Relaxed point defects in Sc2Te3 (Fddd)

Each is one defect in a periodic cell, named by the atoms that it adds and removes. Nearby atoms may have rearranged, and its site needn't be the most stable one. Unless it was free, the lattice is the bulk crystal's, which may come from another functional.

One interstitial Al atom (AlSc24Te36, charge +3), relaxed in HSE06:
61
Lattice="0 -11.6613 0 0 -5.8307 12.3406 -12.3824 -5.8307 0" pbc="T T T"
Te -11.351 -13.124 1.038
Te -7.223 -13.104 1.034
Al -3.091 -10.198 1.004
Te -11.349 -7.277 1.042
Te -7.223 -7.288 1.045
Sc -3.09 -4.368 0.985
Sc -11.262 -16.031 1.058
Te -3.073 -13.024 1.054
Sc -7.309 -10.195 1.051
Te -3.111 -7.376 1.053
Te -5.065 -10.217 2.974
Te -1.122 -10.189 2.979
Te -5.158 -4.39 3.015
Te -1.03 -4.358 3.017
Te -9.279 -16.03 3.126
Sc -5.22 -13.181 3.143
Sc -9.286 -13.114 3.058
Sc -0.971 -13.148 3.12
Te -9.29 -10.197 3.123
Sc -9.287 -7.285 3.095
Sc -5.21 -7.255 3.118
Sc -0.974 -7.227 3.148
Te -11.344 -18.922 5.149
Te -3.109 -13.126 5.109
Te -7.225 -7.31 5.148
Te -3.081 -7.279 5.113
Sc -3.094 -4.371 5.09
Sc -11.329 -16.023 5.173
Te -11.341 -13.129 5.155
Te -7.232 -13.099 5.151
Sc -7.239 -10.206 5.17
Te -9.283 -16.03 7.209
Te -5.172 -16.037 7.183
Sc -5.144 -13.12 7.236
Te -9.284 -10.196 7.212
Te -5.156 -10.203 7.194
Te -1.031 -10.197 7.194
Sc -1.045 -7.285 7.239
Te -1.017 -4.369 7.183
Sc -9.283 -18.946 7.258
Sc -3.094 -16.032 9.135
Sc -7.241 -16.061 9.226
Sc -11.358 -16.031 9.233
Te -7.254 -13.138 9.249
Sc -11.334 -10.17 9.225
Sc -7.208 -10.197 9.236
Sc -3.097 -10.201 9.249
Te -11.387 -18.948 9.265
Te -7.183 -18.944 9.271
Te -11.316 -13.093 9.251
Te -3.075 -13.124 9.279
Te -3.115 -7.276 9.278
Sc -5.21 -13.074 11.242
Sc -0.983 -7.328 11.241
Sc -9.288 -18.948 11.28
Te -9.269 -16.03 11.272
Te -9.307 -10.205 11.269
Te -5.152 -10.182 11.308
Te -1.036 -10.217 11.305
Te -5.079 -16.019 11.374
Te -1.114 -16.042 11.38

One interstitial Al atom (AlSc24Te36, charge +1), relaxed in HSE06:
61
Lattice="0 -11.6613 0 0 -5.8307 12.3406 -12.3824 -5.8307 0" pbc="T T T"
Te -11.347 -13.126 1.037
Te -7.223 -13.099 1.034
Al -3.092 -10.198 1.007
Te -11.348 -7.281 1.039
Te -7.222 -7.28 1.043
Sc -3.095 -4.367 1.041
Sc -11.297 -16.032 1.055
Te -3.064 -13.104 1.052
Sc -7.277 -10.19 1.053
Te -3.122 -7.293 1.061
Te -9.259 -16.032 3.093
Sc -9.284 -13.113 3.062
Sc -5.194 -13.148 3.128
Sc -0.991 -13.137 3.102
Te -9.311 -10.196 3.092
Te -5.159 -10.198 3.069
Te -1.038 -10.193 3.065
Sc -9.288 -7.281 3.096
Sc -5.197 -7.255 3.106
Sc -0.997 -7.244 3.131
Te -5.175 -4.363 3.064
Te -1.014 -4.367 3.067
Te -11.335 -18.935 5.144
Sc -11.318 -16.029 5.143
Te -11.338 -13.127 5.147
Te -7.234 -13.101 5.142
Te -3.105 -13.118 5.123
Sc -7.252 -10.196 5.139
Te -7.238 -7.292 5.146
Te -3.084 -7.272 5.127
Sc -3.092 -4.365 5.102
Te -9.295 -16.043 7.211
Te -5.171 -16.029 7.186
Sc -5.154 -13.116 7.229
Te -9.276 -10.197 7.211
Te -5.164 -10.207 7.199
Te -1.022 -10.199 7.196
Sc -1.029 -7.292 7.23
Te -1.015 -4.379 7.186
Sc -9.288 -18.951 7.25
Sc -11.36 -16.04 9.241
Sc -7.252 -16.034 9.228
Sc -3.092 -16.038 9.164
Te -11.308 -13.12 9.244
Te -7.255 -13.116 9.245
Sc -11.323 -10.204 9.234
Sc -7.21 -10.194 9.239
Te -11.382 -18.956 9.264
Te -7.194 -18.943 9.267
Te -3.082 -13.122 9.259
Sc -3.097 -10.205 9.251
Te -3.105 -7.29 9.255
Sc -0.992 -7.323 11.248
Sc -9.287 -18.945 11.279
Te -1.035 -16.065 11.286
Te -9.282 -16.03 11.285
Te -5.154 -16.014 11.285
Sc -5.193 -13.091 11.252
Te -9.289 -10.197 11.287
Te -5.146 -10.191 11.299
Te -1.042 -10.222 11.296
